Relaxed structures: FrHPo

In FrHPo, one Po atom in 12 was replaced by P or S. All runs used one cell of 36 atoms, in which the atoms and the lattice relaxed.

FrHPo (Amm2), relaxed in r2SCAN+SOC:
{"group": "Amm2", "cell": {"a": 6.745, "b": 6.385, "c": 11.123}, "sites": [["Fr", "2a", 0, 0, 0.0018], ["Fr", "2b", 0.5, 0, 0.3362], ["H", "4d", 0, 0.0588, 0.3009], ["Po", "4c", 0.2501, 0, 0.6692]]}

FrHPo (Amm2), relaxed in HSE06:
{"group": "Amm2", "cell": {"a": 6.531, "b": 6.43, "c": 11.231}, "sites": [["Fr", "2a", 0, 0, 0.9992], ["Fr", "2b", 0.5, 0, 0.3422], ["H", "4d", 0, 0.0586, 0.298], ["Po", "4c", 0.2496, 0, 0.6705]]}

FrHPo (Amm2), relaxed in PBE0:
{"group": "Amm2", "cell": {"a": 6.523, "b": 6.425, "c": 11.219}, "sites": [["Fr", "2a", 0, 0, 0.9994], ["Fr", "2b", 0.5, 0, 0.342], ["H", "4d", 0, 0.0587, 0.298], ["Po", "4c", 0.2494, 0, 0.6705]]}

S substituting for Po in FrHPo (Amm2), 1 in 12, relaxed in r2SCAN:
36
Lattice="-0.0081 0 11.1186 -6.5204 -9.5448 5.5641 6.5204 -9.5448 -5.5641" pbc="T T T"
Fr 3.257 -9.545 -1.737
Fr -0.013 -12.708 0.045
Fr -0.013 -6.381 0.045
Po 1.662 -15.915 1.866
Po -1.788 -9.545 1.87
Po 1.61 -9.545 1.916
Po 5.001 -9.545 1.912
Po 1.662 -3.175 1.866
Po -1.6 -15.96 1.953
Po -1.6 -3.129 1.953
H -0.048 -18.713 3.2
H -0.048 -0.376 3.2
H -0.032 -12.327 3.337
H -0.032 -6.762 3.337
H -0.057 -13.077 3.385
H -0.057 -6.012 3.385
Fr -3.338 -12.603 3.67
Fr -3.338 -6.487 3.67
Fr 3.248 -12.676 3.751
Fr 3.248 -6.413 3.751
Fr -6.292 -9.545 5.401
Fr -0.024 -9.545 5.56
Fr 0.226 -16.116 5.667
Fr 0.226 -2.973 5.667
Po -1.607 -12.806 7.385
Po -1.607 -6.283 7.385
Po 1.651 -12.752 7.471
Po 1.651 -6.338 7.471
H -0.091 -16.388 8.88
H -0.034 -15.64 8.939
H -0.061 -9.92 8.882
H -0.061 -9.169 8.882
H -0.034 -3.45 8.939
H -0.091 -2.702 8.88
Fr -3.356 -9.545 9.442
S -4.868 -9.545 13.004

S substituting for Po in FrHPo (Amm2), 1 in 12, relaxed in PBEsol:
36
Lattice="-0.0104 0 10.917 -6.4071 -9.2915 5.4647 6.4071 -9.2915 -5.4647" pbc="T T T"
Fr 3.213 -9.291 -1.7
Fr -0.007 -12.365 0.047
Fr -0.007 -6.218 0.047
Po -1.571 -15.514 1.914
Po 1.631 -15.494 1.868
Po -1.759 -9.291 1.868
Po 1.597 -9.291 1.88
Po 4.952 -9.291 1.894
Po -1.571 -3.069 1.914
Po 1.631 -3.089 1.868
H -0.042 -18.195 3.122
H -0.042 -0.388 3.122
H -0.033 -11.981 3.244
H -0.033 -6.602 3.244
H -0.055 -12.754 3.278
H -0.055 -5.829 3.278
Fr -3.291 -12.276 3.638
Fr -3.291 -6.307 3.638
Fr 3.195 -12.344 3.698
Fr 3.195 -6.239 3.698
Fr -6.192 -9.291 5.332
Fr -0.02 -9.291 5.457
Fr 0.199 -15.664 5.563
Fr 0.199 -2.919 5.563
Po -1.581 -12.438 7.299
Po 1.623 -12.41 7.341
Po 1.623 -6.173 7.341
Po -1.581 -6.145 7.299
H -0.098 -15.963 8.687
H -0.042 -15.191 8.733
H -0.055 -9.678 8.684
H -0.055 -8.905 8.684
H -0.042 -3.392 8.733
H -0.098 -2.62 8.687
Fr -3.301 -9.291 9.3
S -4.8 -9.291 12.812

S substituting for Po in FrHPo (Amm2), 1 in 12, relaxed in r2SCAN+SOC:
36
Lattice="-0.0013 0 11.043 -6.6516 -9.4959 5.5222 6.6516 -9.4959 -5.5222" pbc="T T T"
Fr 3.337 -9.496 -1.804
Fr -0.009 -12.656 0.012
Fr -0.009 -6.336 0.012
Po -1.636 -15.835 1.89
Po 1.684 -15.82 1.851
Po -1.829 -9.496 1.854
Po 1.646 -9.496 1.866
Po 5.11 -9.496 1.871
Po -1.636 -3.157 1.89
Po 1.684 -3.172 1.851
H -0.041 -18.615 3.22
H -0.041 -0.376 3.22
H -0.024 -12.269 3.347
H -0.024 -6.723 3.347
H -0.053 -13.019 3.385
H -0.053 -5.973 3.385
Fr -3.413 -12.555 3.639
Fr -3.413 -6.437 3.639
Fr 3.325 -12.639 3.714
Fr 3.325 -6.353 3.714
Fr -6.405 -9.496 5.354
Fr -0.029 -9.496 5.542
Fr 0.233 -16.003 5.611
Fr 0.233 -2.988 5.611
Po -1.655 -12.691 7.358
Po 1.683 -12.672 7.394
Po -1.655 -6.301 7.358
Po 1.683 -6.32 7.394
H -0.065 -16.294 8.846
H -0.065 -2.698 8.846
H -0.016 -15.546 8.905
H -0.059 -9.872 8.872
H -0.059 -9.12 8.872
H -0.016 -3.445 8.905
Fr -3.442 -9.496 9.357
S -4.963 -9.496 12.914
